Relaxed structures: I41/a BaWO4(001) on Pm-3m BaSnO3(100)

1 cell of BaWO4(001) on 2 of BaSnO3(100), with [010] along [011]; the film is strained by +4.0% and +4.0% in the plane and −4.8% along its normal. The learned potential PET-MAD placed the film on the substrate, for up to three pairs of terminations. DFT then relaxed up to 6 Å on each side of the interface, with the rest of the substrate held and the rest of the film rigid, and the same atoms of each slab alone.

The interface (16 Ba, 54 O, 10 Sn and 6 W atoms), relaxed in r2SCAN+rVV10:
86
Lattice="4.1233 4.1233 0 -4.1233 4.1233 0 0 0 50.4" pbc="T T F"
O 2.059 2.06 6.545
O 2.059 6.183 6.545
Ba -4.122 4.122 6.669
Ba 0.001 4.122 6.669
O 0 2.06 8.605
O -2.061 4.122 8.605
O 2.062 4.122 8.605
Sn -2.063 6.183 8.584
O 0 6.183 8.605
Sn 2.061 6.183 8.584
O -2.063 2.062 10.654
O 2.061 2.062 10.654
Ba -0.003 4.12 10.684
Ba 4.121 4.12 10.684
Sn -2.062 2.062 12.718
O 0 2.062 12.718
Sn 2.062 2.062 12.718
O -2.062 4.123 12.718
O 2.062 4.123 12.718
O 0 6.185 12.718
Ba 0 0 14.779
O -2.062 2.062 14.779
O 2.062 2.062 14.779
Ba 0 4.123 14.779
Sn -2.062 2.062 16.841
O 0 2.062 16.841
Sn 2.062 2.062 16.841
O -2.062 4.123 16.841
O 2.062 4.123 16.841
O 0 6.185 16.841
Ba 0 0 18.903
O -2.062 2.062 18.903
O 2.062 2.062 18.903
Ba 0 4.123 18.903
O -2.057 4.124 20.913
O 0 6.19 20.941
O 0 2.059 21.026
O 2.057 4.124 20.977
Sn -2.053 6.183 20.957
Sn 2.054 6.189 20.957
Ba -4.108 4.137 23.036
Ba -0.012 4.114 23.045
O -1.977 6.115 23.018
O 1.979 6.255 23.018
O 2.079 4.123 24.77
O -2.087 4.123 25.017
Sn -2.031 2.049 25.052
Sn 2.032 2.082 25.051
O 0 2.075 25.225
O -0.001 6.151 25.474
O 1.785 5.912 27.084
O -1.778 6.418 27.09
W -0.003 6.109 27.582
Ba 0.011 1.921 28.016
O -0.277 4.65 28.563
O 0.26 7.499 28.667
O 1.694 2.539 30.026
O 2.418 5.459 30.018
Ba -2.06 3.998 30.875
W 2.065 4 30.978
O 3.522 3.669 31.953
O 0.609 4.336 31.951
O 1.46 1.606 32.967
O -1.453 2.275 32.965
W 0.002 1.938 33.955
Ba 0.005 6.063 33.953
O -0.331 0.478 34.941
O 0.335 3.396 34.943
O -2.389 2.54 35.953
O -1.724 5.458 35.951
W -2.057 4 36.939
Ba 2.064 4.001 36.941
O -0.601 3.669 37.929
O -3.514 4.336 37.927
O 1.461 5.73 38.943
O -1.453 6.398 38.941
Ba 0.004 1.94 39.935
W 0.002 6.06 39.927
O -0.352 4.599 40.902
O 0.353 7.519 40.905
O 2.374 5.537 41.943
O 1.75 2.459 41.95
Ba -2.062 4.001 42.925
W 2.06 4 42.86
O 0.615 4.247 43.845
O 3.501 3.764 43.852

The strained slab of I41/a BaWO4(001) alone (6 Ba, 24 O and 6 W atoms), relaxed in r2SCAN+rVV10:
36
Lattice="4.1233 4.1233 0 -4.1233 4.1233 0 0 0 30.24" pbc="T T F"
O 1.436 5.827 6.719
O -1.426 6.317 6.722
Ba 0.007 1.947 7.646
W 0.006 6.07 7.723
O -0.305 4.533 8.642
O 0.318 7.604 8.646
O 1.721 2.548 9.657
O 2.419 5.465 9.655
Ba -2.053 4.008 10.643
W 2.071 4.008 10.638
O 3.527 3.675 11.627
O 0.614 4.343 11.625
O 1.465 1.612 12.641
O -1.448 2.281 12.638
W 0.007 1.944 13.628
Ba 0.01 6.069 13.626
O -0.326 0.484 14.615
O 0.34 3.402 14.617
O -2.384 2.546 15.627
O -1.719 5.465 15.625
W -2.053 4.006 16.613
Ba 2.069 4.007 16.615
O -0.596 3.675 17.603
O -3.509 4.343 17.601
O 1.465 5.736 18.617
O -1.448 6.404 18.614
Ba 0.009 1.946 19.609
W 0.007 6.066 19.601
O -0.347 4.606 20.575
O 0.358 7.526 20.579
O 1.755 2.465 21.624
O 2.379 5.543 21.616
W 2.065 4.006 22.533
Ba -2.057 4.007 22.599
O 3.506 3.77 23.526
O 0.62 4.253 23.519

The interface (16 Ba, 54 O, 10 Sn and 6 W atoms), relaxed in r2SCAN+rVV10:
86
Lattice="4.1233 4.1233 0 -4.1233 4.1233 0 0 0 51.2" pbc="T T F"
O -0.001 2.059 6.897
Sn 2.06 2.06 6.915
O -2.059 4.122 6.897
O 2.064 4.122 6.897
O -0.001 6.182 6.897
Sn 2.06 6.184 6.915
Ba -0.002 4.12 8.888
O -2.062 6.184 8.941
O 2.062 6.184 8.941
Ba -0.002 8.243 8.888
O 0.001 2.061 10.998
O -2.059 4.122 10.998
O 2.064 4.122 10.998
Sn -2.061 6.183 11.003
O 0.001 6.184 10.998
Sn 2.062 6.183 11.003
Ba 0 0 13.058
O -2.062 2.062 13.058
O 2.062 2.062 13.058
Ba 0 4.123 13.058
Sn -2.062 2.062 15.12
O 0 2.062 15.12
Sn 2.062 2.062 15.12
O -2.062 4.123 15.12
O 2.062 4.123 15.12
O 0 6.185 15.12
Ba 0 0 17.181
O -2.062 2.062 17.181
O 2.062 2.062 17.181
Ba 0 4.123 17.181
Sn -2.062 2.062 19.243
O 0 2.062 19.243
Sn 2.062 2.062 19.243
O -2.062 4.123 19.243
O 2.062 4.123 19.243
O 0 6.185 19.243
O 2.079 2.096 21.298
Ba 0.003 4.123 21.28
O 2.045 6.153 21.309
Ba -0.002 8.242 21.28
O 0.015 2.041 23.303
O -2.058 4.134 23.277
Sn -2.05 2.064 23.371
O 2.063 4.104 23.418
Sn -2.071 6.168 23.388
O -0.014 6.15 23.377
Ba -0.009 4.098 25.271
Ba 0.008 8.176 25.274
O -1.998 2.214 25.363
O -2.124 6.116 25.527
O -0.737 0.866 27.647
O 0.451 5.598 27.561
Ba -2.16 5.845 28.29
W 1.963 5.618 28.506
O -1.768 3.144 29.125
O 1.664 4.325 29.7
O -0.472 6.422 30.378
O 0.235 1.068 30.452
Ba -0.238 3.708 31.421
W -0.2 7.862 31.406
O -2.873 3.373 32.4
O 2.46 4.041 32.398
O 0.397 1.98 33.411
O -0.812 5.434 33.413
W -2.27 5.766 34.401
Ba 1.856 5.768 34.399
O 2.186 3.1 35.389
O -2.603 4.306 35.388
O -0.538 2.244 36.4
O 0.127 5.163 36.398
W -0.207 3.705 37.386
Ba -0.208 7.829 37.388
O 1.25 3.373 38.376
O -1.664 4.041 38.373
O -0.812 1.311 39.389
O 0.397 6.103 39.387
Ba -2.268 5.768 40.382
W 1.853 5.765 40.373
O 1.499 4.304 41.348
O -1.919 3.101 41.351
O 0.102 1.118 42.389
O -0.522 6.286 42.397
W -0.212 7.828 43.306
Ba -0.211 3.705 43.372
O -2.894 3.468 44.299
O 2.465 3.951 44.292
